Relaxed point defects in Be3Se2S (Cmc21)

Each is one defect in a periodic cell, named by the atoms that it adds and removes. Nearby atoms may have rearranged, and its site needn't be the most stable one. Unless it was free, the lattice is the bulk crystal's, which may come from another functional.

As in place of one Se atom (AsBe36S12Se23, charge +1, atomic moments summing to 1.2 μB), loosely relaxed in r2SCAN+rVV10:
72
Lattice="10.6847 0 0 0 0 11.7487 5.3424 -9.2489 5.8743" pbc="T T T"
S 5.344 -2.079 2.194
Se 1.762 -2.045 2.195
Se 8.922 -2.046 2.191
Be 8.987 -4.156 2.893
Be 12.398 -4.15 2.905
Be 3.626 -1.071 2.888
Be 7.053 -1.071 2.899
Be 5.323 -4.032 2.994
Be 10.69 -0.947 3.005
Se 7.102 -7.201 5.135
S 10.687 -7.171 5.137
Se 14.263 -7.205 5.145
S 5.331 -4.076 5.121
Se 8.923 -4.123 5.115
Se 12.446 -4.127 5.129
Se 3.556 -1.035 5.116
Se 7.104 -1.036 5.126
S 10.682 -1.012 5.14
Be 8.982 -8.171 5.833
Be 12.399 -8.181 5.846
Be 3.63 -5.097 5.84
Be 7.051 -5.08 5.818
Be 8.969 -2.024 5.842
Be 5.346 -8.306 5.943
Be 10.686 -5.22 5.937
Be 5.355 -2.132 5.945
Be 1.698 -2.032 5.851
Se 7.109 -5.092 8.039
S 5.359 -8.238 8.087
Se 8.939 -8.208 8.065
Se 12.458 -8.212 8.073
S 10.69 -5.163 8.068
Se 3.582 -5.125 8.064
S 5.337 -2.07 8.066
Se 1.756 -2.048 8.072
Se 8.919 -2.043 8.066
Be 7.08 -7.177 8.722
Be 14.332 -7.231 8.771
Be 12.398 -4.157 8.773
Be 8.983 -4.149 8.755
Be 3.618 -1.081 8.778
Be 7.049 -1.071 8.774
Be 10.698 -7.111 8.869
Be 5.333 -4.024 8.858
Be 10.678 -0.968 8.902
As 7.053 -7.267 10.981
S 10.695 -7.167 11.006
Se 14.305 -7.199 11.002
S 5.328 -4.084 10.993
Se 8.929 -4.142 10.987
Se 12.446 -4.126 11.001
Se 3.576 -1.039 11.005
Se 7.104 -1.04 11
S 10.682 -1.015 11.026
Be 12.416 -8.195 11.729
Be 3.627 -5.097 11.722
Be 7.046 -4.977 11.725
Be 1.71 -2.019 11.72
Be 8.967 -2.006 11.72
Be 9.071 -8.236 11.763
Be 10.696 -5.22 11.824
Be 5.346 -2.115 11.816
Be 5.329 -8.36 11.917
Se 12.443 -8.212 13.945
S 10.691 -5.161 13.946
Se 3.576 -5.132 13.942
Se 7.101 -5.145 13.924
S 5.322 -8.265 14.003
Se 8.918 -8.206 13.95
Be 7.033 -7.248 14.67
Be 14.304 -7.232 14.675
Be 10.692 -7.103 14.759

As in place of one Se atom (AsBe72S24Se47, charge -1), relaxed in r2SCAN+rVV10:
144
Lattice="0 -12.3319 5.8743 10.6847 6.1659 5.8743 -10.6847 6.1659 5.8743" pbc="T T T"
S -0.003 1.003 2.189
Be -1.698 2.007 2.918
Be 0.002 -0.932 3.019
Be 1.704 2.011 2.971
S 0.001 -7.168 5.134
Se -1.766 -4.13 5.134
Se 1.762 -4.12 5.137
Se -3.579 -1.037 5.137
S -0.008 -1.009 5.142
Se 3.59 -1.039 5.137
Se -1.775 2.037 5.137
As 1.762 2.044 5.134
S -5.353 2.083 5.14
S 5.356 2.078 5.141
Se -7.104 5.128 5.125
Se -3.579 5.128 5.137
Se 3.578 5.139 5.137
Se 7.104 5.128 5.137
S -0.003 5.174 5.141
Be -1.705 -8.179 5.846
Be -3.632 -5.098 5.844
Be 3.631 -5.095 5.844
Be -1.7 -2.016 5.835
Be 1.712 -1.994 5.835
Be -7.056 1.073 5.844
Be -3.633 1.082 5.834
Be 3.583 1.109 5.822
Be 7.052 1.08 5.837
Be -1.695 4.143 5.837
Be 1.704 4.092 5.821
Be -8.974 4.16 5.847
Be 8.974 4.156 5.846
Be 1.71 -8.172 5.852
Be 0.002 -5.217 5.947
Be -5.338 -2.131 5.943
Be 5.33 -2.135 5.938
Be 0.056 0.981 5.926
Be -5.342 4.035 5.945
Be 5.326 4.027 5.938
Be -0.004 -11.384 5.95
Se -1.76 -8.21 8.069
Se 1.762 -8.21 8.057
S -0.001 -5.161 8.079
Se -3.579 -5.129 8.072
Se 3.582 -5.128 8.071
S -5.339 -2.078 8.076
S 5.343 -2.079 8.075
Se -1.762 -2.044 8.067
Se 1.763 -2.04 8.074
Se -7.106 1.043 8.072
Se -3.581 1.039 8.068
S -0.004 1 8.085
Se 3.586 1.037 8.074
Se 7.105 1.041 8.068
Se -8.922 4.125 8.07
S -5.342 4.086 8.077
Se -1.759 4.122 8.076
Se 1.761 4.131 8.073
S 5.338 4.085 8.082
Se 8.924 4.122 8.072
Se -7.107 7.203 8.059
Se -3.581 7.208 8.072
S 0 7.17 8.076
Se 3.582 7.206 8.066
Se 7.104 7.207 8.071
Be -3.626 -7.24 8.785
Be 3.62 -7.244 8.791
Be -1.708 -4.15 8.782
Be 1.711 -4.149 8.779
Be -7.049 -1.067 8.776
Be -3.629 -1.067 8.78
Be 3.635 -1.055 8.777
Be 7.048 -1.066 8.779
Be -8.976 2.022 8.785
Be -1.701 2.007 8.779
Be 1.711 2.016 8.758
Be 8.973 2.014 8.78
Be -7.049 5.108 8.79
Be -3.63 5.095 8.778
Be 3.62 5.091 8.778
Be 7.048 5.094 8.779
Be -1.709 8.176 8.779
Be 1.711 8.175 8.779
Be 0.014 -7.12 8.889
Be -5.34 -4.031 8.88
Be 5.339 -4.028 8.881
Be -0.001 -0.938 8.882
Be -5.339 2.136 8.883
Be 5.33 2.128 8.881
Be 0.014 5.214 8.881
Be -5.359 8.295 8.89
Be 5.341 8.299 8.881
Se -8.921 -4.12 11.006
S -5.342 -4.086 11.009
Se -1.766 -4.114 11.01
Se 1.764 -4.121 11.011
S 5.348 -4.078 11.014
Se 8.922 -4.121 11.001
Se -7.104 -1.037 10.999
Se -3.583 -1.039 11.009
S -0.001 -1.005 11.019
Se 3.581 -1.042 11.011
Se 7.107 -1.039 11.008
Se -1.765 2.047 11.012
Se 1.762 2.045 11.006
S -5.339 2.073 11.016
S 5.346 2.082 11.019
Se -3.582 5.129 11.01
Se 3.584 5.131 11.012
S -0.002 5.166 11.018
Se -1.752 8.213 11.007
Se 1.761 8.215 11.008
S 0 11.329 11.009
Be -7.047 -5.098 11.728
Be -3.634 -5.096 11.72
Be 3.642 -5.103 11.708
Be 7.053 -5.096 11.719
Be -1.713 -2.01 11.718
Be 1.709 -2.016 11.714
Be -3.632 1.069 11.719
Be 3.632 1.072 11.708
Be -1.713 4.158 11.714
Be 1.71 4.153 11.708
Be -0.005 -5.223 11.814
Be -5.347 -2.136 11.822
Be 5.345 -2.132 11.82
Be 0.002 0.951 11.814
Be 0.002 7.118 11.82
Se -1.765 -2.044 13.946
Se 1.76 -2.046 13.943
Se -3.582 1.038 13.946
S 0 1.005 13.948
Se 3.581 1.04 13.939
Se -1.764 4.124 13.943
Se 1.763 4.123 13.939
S -5.345 -2.079 13.951
S 5.345 -2.078 13.952
S 0.001 7.172 13.953
Be -3.639 -1.073 14.66
Be 3.633 -1.071 14.651
Be -1.712 2.014 14.652
Be 1.71 2.014 14.657
Be -0.001 -0.948 14.755
Be 0 5.219 14.754

As in place of one Se atom (AsBe72S24Se47, atomic moments summing to 0.6 μB), relaxed in r2SCAN+rVV10:
144
Lattice="0 -12.3319 5.8743 10.6847 6.1659 5.8743 -10.6847 6.1659 5.8743" pbc="T T T"
S -0.002 0.993 2.173
Be -1.691 2.008 2.894
Be 1.705 2.008 2.897
Be 0.001 -0.946 3.005
S 0 -7.171 5.132
Se -1.768 -4.136 5.129
Se 1.763 -4.129 5.129
Se -3.576 -1.043 5.132
S -0.016 -1.045 5.139
Se 3.556 -1.027 5.124
Se -1.704 2.039 5.129
S -5.324 2.079 5.137
As 1.657 2.079 5.09
S 5.319 2.094 5.133
Se -7.098 5.124 5.128
Se -3.565 5.119 5.132
Se 7.11 5.13 5.13
S 0.02 5.166 5.138
Se 3.596 5.151 5.133
Be -1.706 -8.179 5.84
Be 1.714 -8.174 5.833
Be -3.635 -5.1 5.84
Be 3.634 -5.097 5.84
Be -1.716 -2.036 5.844
Be 1.695 -2.028 5.845
Be -7.042 1.071 5.843
Be -3.611 1.063 5.841
Be 7.046 1.073 5.842
Be -8.971 4.153 5.838
Be -1.681 4.152 5.84
Be 8.979 4.156 5.839
Be 0 -11.389 5.932
Be -0.001 -5.223 5.942
Be -5.341 -2.133 5.947
Be 5.343 -2.133 5.945
Be 3.692 1.031 5.893
Be -5.333 4.032 5.941
Be 5.342 4.05 5.945
Be 1.757 4.15 5.857
Be 0.047 0.871 5.986
Se 1.767 -8.206 8.046
Se -1.755 -8.212 8.066
S 0.001 -5.164 8.073
Se -3.58 -5.131 8.067
Se 3.582 -5.127 8.065
S -5.34 -2.08 8.075
Se -1.764 -2.052 8.072
S 5.336 -2.075 8.072
Se 1.757 -2.047 8.071
Se -7.101 1.041 8.068
Se -3.578 1.038 8.064
S -0.007 0.985 8.104
Se 3.568 1.048 8.077
Se 7.097 1.042 8.067
Se -8.921 4.123 8.065
S -5.34 4.089 8.074
Se -1.755 4.12 8.069
Se 1.771 4.134 8.085
S 5.344 4.093 8.078
Se 8.925 4.121 8.066
Se -7.101 7.206 8.054
Se -3.581 7.205 8.066
S 0.003 7.173 8.075
Se 3.586 7.209 8.071
Se 7.112 7.208 8.068
Be -3.625 -7.24 8.778
Be 3.629 -7.238 8.777
Be -1.709 -4.16 8.779
Be 1.711 -4.158 8.777
Be -7.048 -1.069 8.777
Be -3.631 -1.072 8.778
Be 3.623 -1.075 8.781
Be 7.047 -1.067 8.778
Be -8.973 2.015 8.775
Be -1.711 2.01 8.783
Be 1.688 2.027 8.782
Be 8.974 2.014 8.776
Be -7.053 5.106 8.764
Be -3.628 5.096 8.774
Be 3.634 5.101 8.789
Be 7.057 5.098 8.777
Be -1.709 8.179 8.774
Be 1.714 8.18 8.776
Be 0.015 -7.119 8.879
Be -5.339 -4.032 8.878
Be 5.34 -4.031 8.878
Be -0.005 -0.956 8.897
Be -5.341 2.137 8.877
Be 5.342 2.146 8.885
Be 0.006 5.222 8.882
Be -5.35 8.301 8.867
Be 5.35 8.302 8.878
Se -8.918 -4.123 10.998
S -5.335 -4.086 11.007
Se -1.758 -4.123 11.005
Se 1.769 -4.115 11.004
S 5.347 -4.078 11.01
Se 8.924 -4.12 11
Se -7.097 -1.037 11.001
Se -3.577 -1.037 11.004
S 0 -1.006 11.022
Se 3.58 -1.036 11.005
Se 7.103 -1.039 11.004
Se 1.758 2.048 11.008
S -5.345 2.085 11.009
Se -1.764 2.051 11.009
S 5.34 2.081 11.013
Se -3.588 5.132 11.004
Se 3.586 5.129 11.013
S -0.001 5.165 11.014
Se -1.767 8.212 11.002
Se 1.767 8.209 11.004
S 0.004 11.323 11.005
Be -7.045 -5.096 11.707
Be -3.626 -5.099 11.711
Be 3.642 -5.085 11.716
Be 7.056 -5.091 11.713
Be -1.709 -2.014 11.719
Be 1.711 -2.012 11.719
Be -3.632 1.073 11.716
Be 3.629 1.073 11.716
Be -1.711 4.158 11.719
Be 1.71 4.157 11.719
Be 0.01 -5.216 11.816
Be -5.338 -2.135 11.814
Be 5.346 -2.132 11.816
Be -0.002 0.95 11.82
Be 0 7.115 11.818
S -5.342 -2.078 13.947
S 5.348 -2.078 13.948
Se -1.762 -2.044 13.943
Se 1.766 -2.042 13.943
Se -3.582 1.041 13.941
S -0.001 1.005 13.949
Se 3.582 1.039 13.941
Se -1.767 4.126 13.943
Se 1.763 4.125 13.944
S 0 7.172 13.948
Be -3.633 -1.07 14.65
Be 3.638 -1.07 14.65
Be -1.712 2.015 14.65
Be 1.71 2.014 14.65
Be 0.002 -0.949 14.751
Be -0.001 5.22 14.752
